Relaxed point defects in CoTi (Pm-3m)

Each is one defect in a periodic cell, named by the atoms that it adds and removes. Nearby atoms may have rearranged, and its site needn't be the most stable one. Unless it was free, the lattice is the bulk crystal's, which may come from another functional.

One Ti vacancy (Co32Ti31, net moment 27.6 μB), relaxed in r2SCAN:
63
Lattice="5.9761 -5.9761 -5.9761 5.9761 5.9761 -5.9761 5.9761 5.9761 5.9761" pbc="T T T"
Ti 7.469 -1.492 -7.459
Ti 7.47 1.486 -7.466
Ti 10.469 1.493 -7.467
Co 5.978 -2.99 -5.973
Co 5.993 -0.023 -5.959
Co 8.96 -0.019 -5.965
Co 5.977 2.988 -5.975
Co 8.957 2.991 -5.971
Co 11.963 2.983 -5.994
Ti 4.55 -4.49 -4.489
Ti 4.492 -1.492 -4.482
Ti 4.485 1.486 -4.482
Ti 7.47 1.472 -4.482
Ti 10.461 1.493 -4.489
Ti 10.461 4.492 -4.482
Ti 13.439 4.485 -4.482
Ti 7.463 4.55 -4.489
Ti 7.539 -1.679 -4.413
Co 5.918 -2.976 -2.975
Co 5.987 -0.019 -2.992
Co 8.958 0.027 -2.994
Co 5.98 2.991 -2.995
Co 8.957 2.99 -2.995
Co 11.957 2.98 -2.984
Co 8.976 5.918 -2.975
Co 5.978 5.978 -2.989
Co 11.934 5.986 -2.992
Co 14.944 5.98 -2.995
Ti 7.539 7.539 -1.678
Ti 4.476 -1.491 -1.49
Ti 7.489 -1.503 -1.502
Ti 4.484 1.493 -1.483
Ti 7.463 1.493 -1.49
Ti 10.453 1.481 -1.499
Ti 4.486 4.485 -1.5
Ti 7.469 4.492 -1.491
Ti 10.462 4.476 -1.49
Ti 10.449 7.488 -1.502
Ti 1.487 1.486 -1.425
Co 3 3 -0.057
Co 2.987 0.002 0.003
Co 5.953 0.016 0.017
Co 8.964 0 0.001
Co 5.958 2.983 0.011
Co 8.968 2.98 0.005
Co 5.993 5.992 -0.022
Co 8.96 5.986 -0.018
Co 8.958 8.958 0.028
Co 1.51 1.509 1.51
Ti 7.449 1.493 1.494
Ti 4.473 4.473 1.513
Ti 7.47 4.485 1.487
Ti 7.47 7.469 1.473
Ti 10.453 10.453 1.482
Ti 4.297 1.562 1.563
Co 6.004 2.981 2.982
Co 8.967 2.98 2.981
Co 5.977 5.976 2.989
Co 8.957 5.98 2.992
Co 8.957 8.956 2.991
Ti 4.428 4.428 4.429
Ti 7.457 4.476 4.477
Co 5.945 5.944 5.945

One Co vacancy (Co31Ti32, net moment 25.5 μB), relaxed in r2SCAN:
63
Lattice="5.9761 -5.9761 -5.9761 5.9761 5.9761 -5.9761 5.9761 5.9761 5.9761" pbc="T T T"
Co 8.97 0 -8.97
Ti 7.472 -1.5 -7.472
Ti 7.472 1.5 -7.472
Ti 10.456 1.496 -7.476
Co 5.976 -2.947 -5.976
Co 5.976 0 -5.976
Co 8.964 0 -5.976
Co 5.976 2.947 -5.976
Co 8.958 2.994 -5.976
Co 11.952 2.988 -5.976
Ti 4.521 -4.521 -4.521
Ti 4.48 -1.5 -4.48
Ti 7.472 -1.5 -4.48
Ti 4.48 1.5 -4.48
Ti 7.472 1.5 -4.48
Ti 10.456 1.496 -4.476
Ti 4.521 4.521 -4.521
Ti 7.431 4.521 -4.521
Ti 10.453 4.48 -4.48
Ti 13.452 4.48 -4.48
Co 2.988 -2.988 -2.988
Co 5.976 -2.994 -2.994
Co 2.982 0 -2.982
Co 5.976 0 -2.988
Co 8.97 0 -2.982
Co 2.988 2.988 -2.988
Co 5.976 2.994 -2.994
Co 8.964 2.988 -2.988
Co 11.952 2.982 -2.982
Co 8.958 5.976 -2.994
Co 11.952 5.976 -2.988
Co 5.976 5.976 -2.947
Ti 1.455 -1.455 -1.455
Ti 4.476 -1.496 -1.496
Ti 7.476 -1.496 -1.496
Ti 1.455 1.455 -1.455
Ti 4.476 1.496 -1.496
Ti 7.476 1.496 -1.496
Ti 10.497 1.455 -1.455
Ti 4.48 4.48 -1.5
Ti 7.472 4.48 -1.5
Ti 10.456 4.476 -1.496
Ti 7.472 7.472 -1.5
Ti 10.456 7.476 -1.496
Co 3.029 0 0
Co 5.976 0 0
Co 8.923 0 0
Co 2.982 2.982 0
Co 5.976 2.988 0
Co 8.97 2.982 0
Co 5.976 5.976 0
Co 8.964 5.976 0
Co 8.97 8.97 0
Ti 1.455 1.455 1.455
Ti 4.476 1.496 1.496
Ti 7.476 1.496 1.496
Ti 4.48 4.48 1.5
Ti 7.472 4.48 1.5
Ti 7.472 7.472 1.5
Co 5.976 5.976 2.947
Co 2.988 2.988 2.988
Co 5.976 2.994 2.994
Ti 4.521 4.521 4.521
